Relaxed surfaces of In2WRu3 (Cmmm)

Miller indices refer to the conventional cell with roughly a = 4.5 Å, b = 13.6 Å, c = 3.2 Å. A slab's termination, or an adsorbate's site, needn't be the most stable one. Unless it was free, the lattice is the bulk crystal's, which may come from another functional.

A (010) slab (4 In, 6 Ru and 2 W atoms), relaxed in RPBE:
12
Lattice="3.225 0 0 0 4.5667 0 0 0 26.0142" pbc="T T F"
In 0 0 7.162
Ru 1.612 2.283 7.677
Ru 1.612 0 9.627
W 0 2.283 9.621
Ru 1.612 2.283 11.736
In 0 0 11.883
In 0 2.283 14.131
Ru 1.612 0 14.279
W 0 0 16.393
Ru 1.612 2.283 16.387
Ru 1.612 0 18.338
In 0 2.283 18.852

A (010) slab with H added as an adsorbate (1 H, 16 In, 24 Ru and 8 W atoms), relaxed in RPBE with the first 24 atoms held:
49
Lattice="6.45 4.5667 0 -6.45 4.5667 0 0 0 26.0142" pbc="T T F"
In 0 0 5.912
In -3.225 4.567 5.912
In 0 4.567 5.912
In 3.225 4.567 5.912
Ru -1.612 2.283 6.427
Ru 1.612 2.283 6.427
Ru -1.612 6.85 6.427
Ru 1.612 6.85 6.427
W -3.225 2.283 8.371
W 0 2.283 8.371
W 3.225 2.283 8.371
Ru -4.837 4.567 8.377
Ru -1.612 4.567 8.377
Ru 1.612 4.567 8.377
Ru 4.837 4.567 8.377
W 0 6.85 8.371
Ru -1.612 2.283 10.486
Ru 1.612 2.283 10.486
Ru -1.612 6.85 10.486
Ru 1.612 6.85 10.486
In 0 0 10.633
In -3.225 4.567 10.633
In 0 4.567 10.633
In 3.225 4.567 10.633
In -3.228 2.292 12.873
In -0.002 2.278 12.892
In -3.224 6.846 12.893
In 0.002 6.859 12.873
Ru 1.611 4.546 13.036
Ru -4.838 4.557 13.022
Ru -1.603 4.551 13.032
Ru 4.827 4.551 13.031
W 0.016 4.713 15.145
W 3.208 4.712 15.144
Ru 1.613 6.899 15.138
W -0.03 0.108 15.16
Ru -1.638 2.25 15.154
Ru 1.611 2.165 15.17
W -3.198 4.676 15.161
Ru -1.587 6.818 15.155
Ru -1.555 4.483 17.092
Ru 1.611 4.467 17.067
Ru 4.778 4.483 17.094
Ru -4.838 4.477 17.191
In 0.007 2.177 17.642
In -3.235 6.744 17.641
In 0.015 6.802 17.644
In 3.208 6.802 17.642
H -4.832 4.816 18.818

A (010) slab with H added as an adsorbate (1 H, 16 In, 24 Ru and 8 W atoms), relaxed in RPBE with the first 24 atoms held:
49
Lattice="6.45 4.5667 0 -6.45 4.5667 0 0 0 26.0142" pbc="T T F"
In 0 0 5.912
In -3.225 4.567 5.912
In 0 4.567 5.912
In 3.225 4.567 5.912
Ru -1.612 2.283 6.427
Ru 1.612 2.283 6.427
Ru -1.612 6.85 6.427
Ru 1.612 6.85 6.427
W -3.225 2.283 8.371
W 0 2.283 8.371
W 3.225 2.283 8.371
Ru -4.837 4.567 8.377
Ru -1.612 4.567 8.377
Ru 1.612 4.567 8.377
Ru 4.837 4.567 8.377
W 0 6.85 8.371
Ru -1.612 2.283 10.486
Ru 1.612 2.283 10.486
Ru -1.612 6.85 10.486
Ru 1.612 6.85 10.486
In 0 0 10.633
In -3.225 4.567 10.633
In 0 4.567 10.633
In 3.225 4.567 10.633
In -3.222 2.282 12.881
In 0.004 2.282 12.891
In -3.222 6.851 12.881
In 0.004 6.851 12.891
Ru -4.841 4.567 12.996
Ru -1.602 4.567 12.997
Ru 1.607 4.567 13.046
Ru 4.847 4.567 13.053
Ru 1.622 2.246 15.149
Ru -1.607 2.307 15.149
W -3.234 4.564 15.084
W 3.207 4.563 15.137
Ru -1.607 6.828 15.149
Ru 1.622 6.889 15.149
W -0.015 4.565 15.174
W 6.431 4.565 15.178
Ru -4.636 4.569 17.138
Ru -1.736 4.568 17.116
Ru 1.611 4.568 17.077
Ru 4.825 4.568 17.08
In 0.011 2.268 17.582
In 0.012 6.867 17.582
In 3.231 2.363 17.656
In 3.23 6.771 17.658
H -3.252 4.557 18.378

A (010) slab (16 In, 24 Ru and 8 W atoms), relaxed in RPBE with the first 24 atoms held:
48
Lattice="6.45 4.5667 0 -6.45 4.5667 0 0 0 26.0142" pbc="T T F"
In 0 0 5.912
In -3.225 4.567 5.912
In 0 4.567 5.912
In 3.225 4.567 5.912
Ru -1.612 2.283 6.427
Ru 1.612 2.283 6.427
Ru -1.612 6.85 6.427
Ru 1.612 6.85 6.427
W -3.225 2.283 8.371
W 0 2.283 8.371
W 3.225 2.283 8.371
Ru -4.837 4.567 8.377
Ru -1.612 4.567 8.377
Ru 1.612 4.567 8.377
Ru 4.837 4.567 8.377
W 0 6.85 8.371
Ru -1.612 2.283 10.486
Ru 1.612 2.283 10.486
Ru -1.612 6.85 10.486
Ru 1.612 6.85 10.486
In 0 0 10.633
In -3.225 4.567 10.633
In 0 4.567 10.633
In 3.225 4.567 10.633
In 0.001 2.27 12.879
In -3.226 6.837 12.879
In -0.001 6.836 12.88
In 3.226 6.836 12.88
Ru -4.838 4.534 13.033
Ru -1.612 4.534 13.033
Ru 1.613 4.535 13.034
Ru 4.837 4.534 13.033
Ru -1.611 2.228 15.147
Ru 1.613 2.227 15.147
Ru -1.614 6.794 15.147
Ru 1.612 6.794 15.147
W 0.001 0.11 15.156
W -3.225 4.676 15.156
W -0.002 4.676 15.156
W 3.225 4.677 15.156
Ru -4.837 4.453 17.095
Ru -1.613 4.453 17.095
Ru 1.612 4.453 17.092
Ru 4.838 4.453 17.094
In 0.001 2.182 17.638
In -3.225 6.75 17.638
In 0 6.748 17.638
In 3.225 6.748 17.638

A (010) slab with CO added as an adsorbate (1 C, 16 In, 1 O, 24 Ru and 8 W atoms), relaxed in RPBE with the first 24 atoms held:
50
Lattice="6.45 4.5667 0 -6.45 4.5667 0 0 0 26.0142" pbc="T T F"
In 0 0 5.912
In -3.225 4.567 5.912
In 0 4.567 5.912
In 3.225 4.567 5.912
Ru -1.612 2.283 6.427
Ru 1.612 2.283 6.427
Ru -1.612 6.85 6.427
Ru 1.612 6.85 6.427
W -3.225 2.283 8.371
W 0 2.283 8.371
W 3.225 2.283 8.371
Ru -4.837 4.567 8.377
Ru -1.612 4.567 8.377
Ru 1.612 4.567 8.377
Ru 4.837 4.567 8.377
W 0 6.85 8.371
Ru -1.612 2.283 10.486
Ru 1.612 2.283 10.486
Ru -1.612 6.85 10.486
Ru 1.612 6.85 10.486
In 0 0 10.633
In -3.225 4.567 10.633
In 0 4.567 10.633
In 3.225 4.567 10.633
In -0.001 2.272 12.895
In -3.218 6.849 12.872
In -0.007 6.849 12.872
In 3.226 6.839 12.895
Ru -4.838 4.545 13.04
Ru 1.613 4.545 13.04
Ru 4.837 4.551 13
Ru -1.612 4.545 13.057
W 0.026 0.054 15.148
Ru 1.645 2.238 15.142
W 3.199 4.62 15.148
W -3.215 4.671 15.145
W -0.01 4.671 15.145
Ru 1.58 6.805 15.142
Ru -1.612 2.09 15.184
Ru -1.612 6.958 15.156
Ru -4.786 4.485 17.086
Ru -1.612 4.479 17.053
Ru 1.561 4.485 17.086
Ru 4.837 4.492 17.383
In 0.006 2.206 17.603
In -3.212 6.786 17.614
In -0.013 6.786 17.614
In 3.219 6.772 17.603
C 4.837 4.547 19.282
O 4.837 4.562 20.451
